Relaxed surfaces of Y5N4 (P-3m1)

Miller indices refer to the conventional cell with roughly a = 3.4 Å, c = 14.2 Å. A slab's termination, or an adsorbate's site, needn't be the most stable one. Unless it was free, the lattice is the bulk crystal's, which may come from another functional.

A (0001) slab (4 N and 5 Y atoms), relaxed in LDA:
9
Lattice="3.4222 0 0 -1.7111 2.9637 0 0 0 26.1784" pbc="T T F"
Y 1.711 0.988 7.664
N 0 0 8.832
Y 0 1.976 10.382
N 1.711 0.988 11.682
Y 0 0 13.089
N 0 1.976 14.496
Y 1.711 0.988 15.797
N 0 0 17.347
Y 0 1.976 18.514

A (01-14) slab (20 N and 25 Y atoms), relaxed in LDA:
45
Lattice="3.4222 0 0 0 18.4832 0 0 0 25.3091" pbc="T T F"
Y 1.711 4.637 7.6
N 0 3.224 7.74
Y 1.711 1.368 7.964
N 0 18.28 8.108
Y 1.711 16.577 8.279
N 0 14.869 8.404
Y 1.711 9.986 8.505
Y 1.711 13.306 8.511
N 0 11.423 8.606
N 1.711 5.136 9.813
Y 0 6.705 9.832
Y 0 3.331 10.145
N 1.711 1.696 10.221
Y 0 18.456 10.463
N 1.711 16.772 10.567
N 1.711 13.337 10.834
Y 0 15.106 10.752
Y 0 11.744 10.908
N 0 7.053 12.114
Y 1.711 8.64 12.077
Y 1.711 5.275 12.348
N 0 3.613 12.473
Y 1.711 1.901 12.655
N 0 0.189 12.836
Y 1.711 17.01 12.961
Y 1.711 13.645 13.233
N 0 15.232 13.195
Y 0 10.541 14.401
N 1.711 8.948 14.475
Y 0 7.179 14.557
N 1.711 5.513 14.742
Y 0 3.829 14.846
N 1.711 2.106 15.088
Y 0 0.471 15.164
Y 0 15.58 15.478
N 1.711 17.149 15.496
N 0 10.862 16.703
Y 1.711 8.979 16.798
Y 1.711 12.299 16.804
N 0 7.416 16.905
Y 1.711 5.708 17.03
N 0 4.006 17.201
Y 1.711 2.434 17.345
N 0 0.578 17.569
Y 1.711 17.648 17.709

A (01-13) slab (20 N and 25 Y atoms), relaxed in LDA:
45
Lattice="3.4222 0 0 -1.7111 16.7375 0 0 0 26.2611" pbc="T T F"
Y 0 8.576 7.807
N 1.711 9.989 8.07
Y 0 11.841 8.173
N 1.711 13.39 8.245
Y 0 15.1 8.313
N 0 0.038 8.353
Y 1.711 1.626 8.39
N 0 3.441 8.407
Y 1.711 4.891 8.386
Y 1.711 10.022 10.378
N 0 11.613 10.5
Y 1.711 13.369 10.599
N 0 15.016 10.617
N 1.711 1.66 10.682
N 1.711 5.072 10.701
Y 1.711 16.688 10.713
Y 0 3.286 10.787
Y 0 6.614 10.863
Y 0 11.654 12.868
Y 0 14.972 13.041
Y 1.711 1.574 13.131
N 1.711 13.2 13.052
N 1.711 16.61 13.105
N 0 3.276 13.157
Y 1.711 4.914 13.22
N 0 6.686 13.209
Y 1.711 8.233 13.393
Y 1.711 13.272 15.398
Y 0 3.199 15.548
Y 1.711 16.6 15.475
N 1.711 1.488 15.579
N 1.711 4.87 15.644
N 0 14.814 15.561
Y 0 6.517 15.662
N 1.711 8.273 15.761
Y 0 9.864 15.883
Y 1.711 1.522 17.871
N 0 3.11 17.908
Y 1.711 4.786 17.948
Y 0 14.996 17.875
N 1.711 16.446 17.854
N 0 6.496 18.016
Y 1.711 8.045 18.088
N 0 9.897 18.191
Y 1.711 11.31 18.454

A (01-12) slab (16 N and 20 Y atoms), relaxed in LDA:
36
Lattice="3.4222 0 0 0 15.3696 0 0 0 26.5999" pbc="T T F"
Y 0 9.072 7.732
N 1.711 10.369 8.191
Y 0 12.136 8.685
N 1.711 13.658 9.013
Y 0 15.319 9.35
N 1.711 1.598 9.686
Y 0 3.165 9.975
N 1.711 4.929 10.318
Y 0 6.382 10.495
Y 1.711 9.922 10.541
N 0 11.483 10.93
Y 1.711 13.208 11.313
N 0 14.839 11.61
Y 1.711 1.111 11.975
N 0 2.803 12.248
Y 1.711 4.401 12.617
N 0 6.171 12.882
Y 1.711 7.655 13.307
Y 0 11.144 13.293
N 1.711 12.628 13.717
Y 0 14.397 13.983
N 1.711 0.626 14.352
Y 0 2.318 14.625
N 1.711 3.959 14.99
Y 0 5.59 15.287
N 1.711 7.315 15.67
Y 0 8.877 16.059
Y 1.711 12.417 16.105
N 0 13.87 16.282
Y 1.711 0.264 16.624
N 0 1.831 16.914
Y 1.711 3.48 17.249
N 0 5.14 17.586
Y 1.711 6.663 17.915
N 0 8.43 18.409
Y 1.711 9.727 18.868
